Relaxed structures: amorphous Sb40Se48Te12

A learned potential made each cell by melting and quenching, and DFT then relaxed it at 0 K.

A cell of the glass, with its volume free (Sb40Se48Te12), relaxed in r2SCAN+rVV10:
100
Lattice="14.7335 0 0 0 14.7335 0 0 0 14.7335" pbc="T T T"
Se 8.542 13.15 0.529
Se 2.73 2.817 0.7
Sb 9.206 6.403 0.786
Se 1.208 10.506 1.026
Sb 9.847 10.594 0.982
Se 5.416 0.549 1.106
Sb 4.063 5.794 1.07
Se 4.839 8.279 1.125
Se 1.011 14.202 1.066
Se 13.55 3.593 1.211
Se 1.555 6.71 1.174
Sb 7.678 1.768 1.358
Se 5.132 11.534 1.451
Se 10.186 4.095 1.722
Te 11.469 8.026 1.683
Se 11.949 12.942 2.073
Sb 11.437 0.7 2.585
Sb 1.354 1.571 2.566
Sb 2.639 8.683 2.629
Sb 1.975 12.391 2.669
Se 6.42 3.564 2.773
Sb 13.922 5.688 2.811
Te 8.847 0.565 3.714
Se 3.424 0.58 3.829
Sb 5.812 12.396 3.817
Sb 8.724 4.189 3.886
Te 8.036 6.978 3.878
Te 7.973 10.585 3.961
Se 14.507 12.12 4.124
Sb 10.702 7.838 4.448
Se 0.121 8.366 4.358
Te 4.051 6.594 4.532
Te 0.672 4.266 4.754
Se 11.869 5.563 4.765
Se 3.883 10.908 4.845
Te 12.998 0.918 5.026
Sb 3.765 2.676 5.372
Sb 0.593 10.484 5.923
Sb 1.521 6.696 6.017
Sb 5.195 8.787 5.996
Sb 10.832 2.926 6.239
Sb 9.219 11.37 6.518
Te 12.771 13.41 6.704
Se 5.748 1.836 6.797
Te 1.798 1.494 7.196
Se 13.036 10.197 7.163
Se 9.536 0.841 7.323
Se 6.823 12.023 7.251
Se 9.064 4.605 7.486
Se 9.5 8.945 7.533
Sb 3.519 13.968 7.625
Se 6.334 6.67 7.748
Se 2.998 4.909 7.832
Se 13.816 6.488 7.849
Se 3.333 8.903 7.839
Se 12.625 3.148 8.121
Sb 8.187 2.566 8.85
Se 1.631 12.573 8.758
Sb 4.134 2.582 9.039
Sb 7.383 8.732 9.033
Sb 14.448 8.807 8.96
Sb 11.652 14.356 9.198
Sb 4.185 6.791 9.293
Sb 7.592 13.534 9.311
Sb 11.408 5.066 9.465
Se 9.976 12.35 9.468
Sb 0.379 4.788 9.557
Sb 0.346 14.542 9.872
Se 4.572 14.629 9.943
Se 5.873 4.212 10.366
Se 10.176 2.96 10.647
Se 12.423 8.542 10.554
Sb 4.504 11.292 10.65
Se 8.257 6.916 10.652
Se 1.389 6.837 10.848
Se 13.326 12.873 10.766
Se 7.056 11.77 11.177
Se 2.434 2.991 11.318
Se 13.196 4.742 11.427
Se 4.827 8.933 11.614
Se 0.515 9.988 12.119
Sb 2.001 0.556 12.19
Te 7.591 0.845 12.208
Sb 9.664 8.392 12.226
Sb 14.067 7.601 12.358
Sb 5.019 3.46 12.717
Sb 9.512 13.418 12.813
Se 3.298 12.078 12.862
Se 14.471 1.489 13.174
Sb 9.218 2.987 13.169
Se 3.922 5.758 13.208
Se 10.735 6.264 13.311
Sb 2.742 9.575 13.433
Te 11.574 10.923 13.443
Se 11.309 0.375 13.608
Se 7.331 4.655 13.622
Sb 0.689 3.76 14.083
Te 7.827 9.15 14.277
Sb 6.027 13.223 14.386
Sb 12.983 13.23 14.375

A cell of the glass, with its volume free (Sb40Se48Te12), relaxed in r2SCAN+rVV10:
100
Lattice="14.6563 0 0 0 14.6563 0 0 0 14.6563" pbc="T T T"
Te 6.24 2.966 0.024
Se 10.568 8.381 0.158
Se 12.134 4.835 0.607
Sb 13.252 8.633 0.75
Se 2.219 2.033 0.855
Sb 4.063 4.428 1.128
Sb 9.607 4.658 1.206
Se 1.465 9.264 1.31
Sb 12.372 1.947 1.359
Se 5.244 13.985 1.416
Te 5.546 6.926 1.563
Sb 9.559 11.201 1.964
Sb 6.451 1.471 2.454
Se 1.443 6.045 2.601
Se 8.478 13.504 2.648
Te 12.434 13.929 2.729
Se 7.561 9.789 2.795
Te 9.439 6.687 3.145
Se 12.769 9.907 3.13
Se 14.129 3.102 3.162
Se 3.92 11.218 3.165
Sb 3.249 13.783 3.229
Te 9.795 2.734 3.313
Sb 0.6 10.709 3.297
Se 4.133 2.079 3.54
Sb 3.202 7.766 3.564
Te 6.88 5.803 3.77
Sb 6.257 11.369 4.404
Sb 10.196 14.44 4.408
Sb 14.595 0.683 4.524
Sb 1.977 4.328 4.511
Sb 13.805 7.335 4.627
Sb 12.023 3.77 5.083
Se 1.165 8.945 5.23
Se 3.896 5.947 5.345
Se 10.255 12.114 5.604
Se 5.368 9.271 5.653
Se 4.139 13.671 5.715
Se 7.229 1.076 5.821
Se 14.293 12.908 5.979
Se 12.625 1.447 6.084
Sb 10.417 9.03 6.127
Sb 7.946 3.568 6.248
Sb 4.251 1.567 6.251
Te 0.061 5.268 6.4
Se 1.507 1.677 6.61
Se 12.659 8.034 6.857
Se 8.749 7.184 6.955
Se 10.26 3.53 7.328
Sb 7.041 9.033 7.642
Sb 11.682 12.662 7.711
Sb 1.099 13.874 7.875
Se 5.578 7.119 8.532
Se 6.64 12.534 8.542
Sb 6.975 0.517 8.643
Se 6.569 3.567 8.593
Se 9.884 14.502 8.643
Te 10.467 10.23 8.75
Se 2.932 4.385 8.929
Se 3.626 10.218 8.89
Se 4.221 0.588 9.102
Se 13.925 0.553 9.228
Sb 13.161 4.114 9.412
Se 1.004 7.439 9.469
Se 0.007 11.594 9.575
Se 11.849 6.346 9.782
Sb 7.792 5.594 9.912
Sb 8.68 12.659 10.119
Sb 4.226 2.792 10.533
Sb 1.032 5.096 10.554
Sb 4.344 8.299 10.602
Sb 13.548 8.23 10.717
Sb 2.641 11.711 10.728
Sb 14.175 13.556 11.232
Se 8.88 8.015 11.324
Sb 6.568 10.04 11.481
Te 7.444 0.284 11.634
Sb 10.035 1.652 11.567
Se 11.638 13.11 11.573
Se 2.036 1.742 11.785
Se 5.958 5.71 11.799
Se 12.743 3.29 11.886
Se 9.031 4.028 11.949
Se 2.1 9.757 12.375
Se 5.015 12.068 12.36
Sb 11.561 5.55 12.612
Sb 10.915 9.996 12.806
Se 13.986 6.872 12.885
Sb 7.737 6.917 13.377
Sb 1.158 3.507 13.538
Se 3.098 5.283 13.525
Se 6.337 9.039 13.873
Se 13.254 10.759 13.894
Te 8.982 11.836 13.875
Sb 3.689 0.461 13.999
Se 13.787 0.639 14.142
Sb 11.688 13.569 14.231
Sb 3.541 10.827 14.308
Te 9.811 1.15 14.381
Te 1.793 13.043 14.591

A cell of the glass, with its volume free (Sb40Se48Te12), relaxed in r2SCAN+rVV10:
100
Lattice="14.7069 0 0 0 14.7069 0 0 0 14.7069" pbc="T T T"
Sb 5.936 12.802 0.035
Sb 10.736 8.649 0.186
Se 6.875 10.36 0.204
Se 3.726 8.155 0.304
Sb 1.65 1.493 0.39
Sb 11.917 4.729 0.589
Te 0.862 13.407 0.63
Te 7.02 2.874 1.016
Se 8.137 13.979 1.004
Sb 12.909 14.628 1
Se 13.646 9.724 1.722
Se 14.21 2.033 1.848
Se 0.512 5.85 1.805
Se 10.79 1.904 1.894
Sb 5.293 9.427 2.057
Se 9.811 5.747 2.191
Se 3.319 1.52 2.47
Sb 9.225 12.16 2.479
Se 3.676 12.295 2.489
Se 7.058 7.682 2.627
Sb 0.974 8.312 2.619
Sb 4.1 4.835 2.996
Sb 8.797 3.378 3.14
Se 12.759 13.133 3.128
Sb 1.754 13.754 3.518
Sb 6.025 14.107 3.76
Sb 1.943 3.192 4.011
Se 10.5 9.067 4.002
Se 7.121 11.737 3.963
Sb 12.963 10.012 4.213
Sb 10.516 14.167 4.186
Se 3.543 7.125 4.292
Sb 11.136 6.564 4.462
Te 6.086 3.806 4.645
Se 14.375 7.843 4.825
Se 1.05 11.446 4.785
Sb 3.63 11.081 4.895
Sb 13.277 3.564 5.017
Sb 6.308 6.976 5.165
Se 14.094 1.1 5.427
Se 7.811 0.394 5.51
Se 10.81 3.523 5.6
Te 4.087 13.762 5.855
Se 8.942 6.351 5.974
Se 10.523 12.319 6.093
Se 6.498 9.39 6.271
Te 2.983 2.751 6.577
Sb 2.692 6.479 6.76
Sb 13.763 13.008 6.879
Sb 8.074 12.919 6.973
Se 12.002 7.729 7.23
Sb 9.468 8.638 7.179
Se 13.938 4.573 7.375
Se 2.742 9.048 7.464
Sb 0.608 1.543 7.781
Se 4.982 5.989 7.752
Se 1.401 13.738 7.813
Sb 9.816 1.418 7.938
Se 7.81 3.205 8.114
Sb 11.514 5.266 8.16
Se 13.731 10.809 8.329
Sb 5.152 8.728 8.486
Se 12.611 14.668 8.665
Te 4.947 11.685 9.17
Se 8.613 14.166 9.17
Se 8.741 7.345 9.37
Sb -0.001 7.34 9.51
Te 4.303 2.453 9.99
Se 10.906 2.611 10.045
Sb 1.001 11.226 10.085
Sb 12.159 12.688 10.319
Sb 8.651 3.894 10.443
Se 1.607 5.431 10.437
Se 12.644 6.004 10.526
Se 9.071 10.862 10.59
Sb 14.4 3.74 10.847
Te 1.891 1.49 10.884
Sb 10.302 8.622 11.094
Te 3.604 8.011 11.264
Se 0.15 9.07 11.419
Sb 4.214 14 11.54
Se 14.4 12.88 11.616
Se 7.678 1.803 11.744
Sb 5.348 10.425 11.658
Te 5.84 6.488 11.818
Se 6.686 13.049 12.246
Te 10.883 14.233 12.342
Sb 5.448 2.97 12.554
Te 3.155 11.712 12.959
Sb 9.565 11.827 12.999
Se 8.871 7.999 13.163
Se 10.201 4.212 13.448
Se 14.359 3.937 13.483
Se 11.825 10.559 13.454
Se 4.508 0.811 13.759
Se 3.159 4.495 14.05
Sb 1.086 6.105 13.965
Se 12.482 6.963 13.987
Sb 9.3 1.891 14.295
Sb 5.211 6.082 14.61

A cell of the glass, with its volume free (Sb40Se48Te12), relaxed in r2SCAN+rVV10:
100
Lattice="14.5996 0 0 0 14.5996 0 0 0 14.5996" pbc="T T T"
Se 11.397 5.852 0.219
Sb 11.246 12.943 0.61
Sb 7.517 12.073 0.706
Te 3.867 4.384 0.788
Se 5.387 9.192 0.904
Te 8.797 0.01 0.996
Te 14.398 2.956 1.132
Se 8.613 3.518 1.321
Te 0.005 6.845 1.297
Sb 10.519 8.692 1.266
Sb 3.994 11.362 1.485
Sb 11.497 3.486 1.789
Se 8.509 7.163 2.108
Te 2.423 0.166 2.15
Se 6.149 1.392 2.172
Sb 14.517 9.543 2.245
Te 9.813 11.209 2.588
Sb 2.483 6.808 2.681
Sb 6.139 3.913 2.999
Se 6.087 12.234 2.983
Sb 6.862 9.002 3.094
Te 13.69 12.738 3.199
Sb 1.304 2.431 3.436
Se 2.202 9.28 3.579
Se 11.212 1.339 3.685
Se 11.635 5.116 3.802
Sb 4.78 0.082 4.014
Se 12.771 8.74 4.102
Se 5.381 7.147 4.267
Se 1.232 5.514 4.587
Sb 13.711 0.575 4.832
Sb 1.69 12.173 4.828
Te 4.151 2.818 4.978
Se 7.995 3.92 4.995
Se 7.385 0.084 5.392
Se 9.091 7.958 5.431
Sb 12.468 11.001 5.363
Sb 10.988 3.258 5.462
Te 4.339 11.227 6.034
Sb 7.023 6.675 6.302
Se 1.43 14.362 6.307
Se 13.537 3.074 6.403
Sb 3.197 5.636 6.36
Se 0.247 10.817 6.553
Sb 6.711 2.347 6.7
Se 8.809 11.421 6.746
Se 12.099 14.254 6.86
Sb 6.428 13.138 7.392
Se 2.177 7.779 7.477
Se 13.229 6.549 7.786
Se 1.969 3.825 7.874
Sb 9.175 9.045 7.927
Se 4.415 0.429 8.012
Se 11.842 10.014 8.146
Se 6.342 8.498 8.248
Se 9.315 5.461 8.272
Se 8.967 1.929 8.369
Se 5.608 4.601 8.373
Sb 0.044 13.217 8.412
Sb 12.677 1.704 8.452
Sb 4.171 10.006 8.575
Sb 10.373 12.179 8.76
Sb 0.804 6.332 9.222
Se 0.47 1.139 9.316
Sb 11.747 5.177 9.462
Te 8.05 14.457 9.55
Sb 3.871 3.15 9.596
Se 2.041 12.133 9.811
Se 5.665 11.848 10.018
Sb 7.881 4.261 10.191
Sb 3.98 13.804 10.312
Se 8.82 10.738 10.372
Te 0.301 8.823 10.788
Se 11.072 7.187 10.96
Se 12.755 13.153 10.993
Se 7.424 6.699 11.131
Se 3.324 5.39 11.242
Se 13.916 4.697 11.528
Sb 10.289 1.429 11.81
Se 4.499 8.923 11.855
Se 10 3.994 11.988
Sb 10.807 10.255 12.142
Sb 13.811 0.608 12.277
Se 2.252 1.946 12.547
Sb 5.352 6.564 12.6
Sb 13.098 6.925 12.558
Sb 14.47 11.559 12.698
Sb 7.709 0.43 12.798
Se 6.269 2.562 12.864
Sb 2.194 8.242 12.878
Se 9.776 12.464 13.117
Sb 1.75 4.322 13.33
Se 9.151 8.894 13.642
Te 4.968 13.026 13.921
Se 11.754 1.223 13.95
Se 0.403 13.693 14.034
Sb 8.862 5.438 14.226
Se 1.836 10.37 14.279
Se 12.688 10.486 14.374
Sb 4.216 1.584 14.534

A cell of the glass, with its volume free (Sb40Se48Te12), relaxed in r2SCAN+rVV10:
100
Lattice="14.671 0 0 0 14.671 0 0 0 14.671" pbc="T T T"
Se 12.483 14.388 0.113
Se 7.723 10.24 0.642
Te 8.11 14.173 0.65
Se 13.586 8.543 0.685
Sb 3.233 3.734 0.814
Sb 7.806 5.344 0.842
Se 9.747 7.007 0.873
Sb 13.885 12.3 0.851
Te 1.833 13.866 0.908
Se 4.264 9.239 1.115
Se 0.162 5.19 1.648
Se 11.211 11.081 1.59
Sb 14.657 1.197 1.988
Sb 1.045 7.665 2.045
Sb 11.625 4.868 2.245
Se 9.241 3.61 2.28
Sb 5.656 14.571 2.452
Sb 9.172 12.372 2.708
Te 6.393 7.061 3.09
Te 10.572 0.042 3.373
Se 2.026 2.201 3.388
Se 6.157 2.253 3.369
Sb 8.688 8.546 3.716
Se 14.053 13.851 3.67
Se 3.05 5.943 3.789
Te 12.732 2.827 3.993
Sb 0.769 4.377 4.071
Sb 1.326 12.096 4.117
Se 14.499 8.24 4.211
Se 6.896 13.567 4.549
Se 10.089 6.461 4.734
Sb 8.102 4.791 4.756
Se 3.306 13.595 4.872
Te 11.426 11.158 5.048
Se 3.501 9.382 5.252
Se 9.417 2.594 5.596
Sb 7.02 1.24 5.72
Sb 1.912 7.338 5.704
Se 7.557 9.726 5.751
Sb 11.434 13.845 5.921
Sb 1.742 0.569 6.222
Sb 5.64 7.986 6.175
Se 3.708 2.3 6.484
Se 12.846 5.628 6.81
Te 0.429 12.017 6.779
Se 8.993 13.906 7.024
Se 7.882 5.882 7.3
Sb 12.646 9.883 7.28
Sb 14.413 3.731 7.525
Se 3.772 5.707 7.496
Se 5.229 12.729 7.74
Sb 3.044 10.794 7.921
Sb 10.067 3.955 7.971
Se 10.648 8.315 8.175
Sb 6.25 4.159 8.361
Te 12.316 1.921 8.54
Se 1.433 8.533 8.586
Se 5.347 9.003 8.66
Se 2.096 14.641 8.738
Sb 4.368 1.168 8.764
Se 8.413 11.159 9.069
Te 12.266 11.938 9.2
Sb 12.816 6.792 9.253
Se 8.321 2.664 9.354
Sb 3.691 7.122 9.611
Sb 9.492 13.533 9.585
Te 0.44 4.762 10.029
Sb 5.93 11.957 10.02
Se 11.025 5.187 10.342
Se 6.199 5.672 10.458
Sb 10.313 9.891 10.513
Se 2.626 11.563 10.532
Se 3.427 2.788 10.701
Sb 0.62 9.913 10.748
Te 7.026 14.428 11.076
Sb 12.979 2.779 11.217
Se 14.648 0.673 11.469
Se 10.724 1.278 11.836
Se 12.515 8.415 11.816
Sb 5.511 3.609 12.049
Se 8.622 8.089 11.962
Se 5.292 9.459 12.286
Sb 12.714 13.693 12.255
Se 1.677 8.167 12.415
Se 10.087 11.89 12.561
Sb 10.469 6.421 12.793
Se 8.669 4.35 12.957
Se 14.22 11.653 13.017
Sb 2.54 0.743 13.175
Sb 14.157 7.076 13.31
Sb 7.163 12.277 13.34
Te 4.082 5.612 13.428
Sb 3.426 10.615 13.685
Se 1.241 2.83 14.039
Sb 10.124 2.412 14.09
Se 4.71 12.886 14.081
Sb 10.105 9.828 14.202
Sb 6.194 8.211 14.392
Se 12.285 3.753 14.51
Se 4.695 1.763 14.559

A cell of the glass, with its volume free (Sb40Se48Te12), relaxed in r2SCAN+rVV10:
100
Lattice="14.7323 0 0 0 14.7323 0 0 0 14.7323" pbc="T T T"
Se 11.402 14.443 0.206
Se 4.75 13.645 0.313
Se 13.735 2.809 0.453
Sb 8.477 5.098 1.034
Se 13.864 11.285 0.978
Sb 2.204 13.284 0.979
Sb 13.73 0.281 1.183
Se 4.436 2.657 1.156
Sb 8.903 12.965 1.313
Sb 11.289 9.193 1.436
Te 8.593 7.941 1.804
Se 12.554 6.821 1.988
Te 3.17 10.669 2.084
Se 3.477 6.863 2.53
Se 6.997 11.578 2.541
Te 10.12 3.363 2.684
Sb 0.479 9.812 2.666
Sb 1.106 5.876 2.774
Sb 4.677 0.722 2.873
Se 2.12 0.119 3.034
Sb 13.122 3.449 2.983
Se 10.426 12.464 3.36
Se 7.788 0.407 3.464
Se 12.862 0.936 3.554
Se 1.373 3.438 3.687
Se 0.175 11.936 4.183
Te 6.173 4.73 4.469
Sb 12.472 6.68 4.618
Sb 8.086 12.721 4.608
Se 5.723 8.966 4.676
Se 12.162 9.27 4.816
Te 9.246 6.58 4.989
Sb 4.25 6.807 5.029
Se 0.487 7.014 5.008
Sb 3.604 10.528 5.013
Sb 4.278 2.626 5.07
Sb 9.569 9.366 5.307
Se 4.774 12.745 5.276
Sb 8.29 1.939 5.541
Se 12.984 3.023 6.218
Se 9.944 0.119 6.355
Sb 14.464 10.798 6.449
Sb 0.884 3.758 6.454
Sb 14.501 14.663 6.634
Se 5.954 1.334 6.705
Se 12.352 12.219 6.846
Se 1.942 1.393 6.918
Se 3.382 4.96 7.618
Se 1.164 12.658 7.697
Sb 5.96 4.308 7.879
Se 6.531 6.942 7.949
Se 9.611 9.508 7.9
Se 12.202 6.527 8.028
Sb 6.741 10.187 8.001
Sb 4.529 13.146 8.048
Sb 9.427 6.632 8.093
Se 8.992 3.811 8.242
Se 1.136 7.802 8.315
Se 3.965 10.594 8.448
Se 7.088 12.75 8.425
Sb 12.445 4.056 8.583
Sb 10.584 0.809 8.813
Se 13.514 0.556 8.982
Se 0.286 3.705 9.283
Sb 13.078 12.598 9.394
Se 12.552 9.658 9.738
Se 10.472 13.069 9.726
Sb 1.889 5.757 9.83
Se 7.993 0.869 10.072
Sb 0.307 9.121 10.404
Se 7.217 9.744 10.571
Te 5.696 3.953 10.734
Sb 6.553 6.88 10.689
Se 9.231 6.486 10.795
Sb 8.57 3.433 10.881
Se 4.406 13.786 11.016
Te 14.163 6.611 11.409
Se 3.663 8.088 11.371
Sb 4.767 10.551 11.373
Sb 1.926 13.682 11.522
Se 11.231 1.699 11.818
Sb 11.152 10.65 11.939
Sb 9.343 14.667 12.156
Se 12.958 12.41 12.525
Se 2.215 11.545 13.069
Se 1.78 0.775 13.44
Te 2.776 4.88 13.405
Sb 14.552 10.335 13.365
Te 11.875 8.34 13.505
Se 6.56 6.333 13.565
Sb 4.402 1.149 13.743
Te 10.363 5.201 13.745
Sb 8.017 8.69 13.794
Sb 4.112 7.431 13.907
Te 7.92 1.714 13.995
Sb 0.305 6.035 14.087
Te 5.796 10.317 14.153
Sb 10.692 2.322 14.526
Se 9.724 11.02 14.509
Se 1.307 8.325 14.721
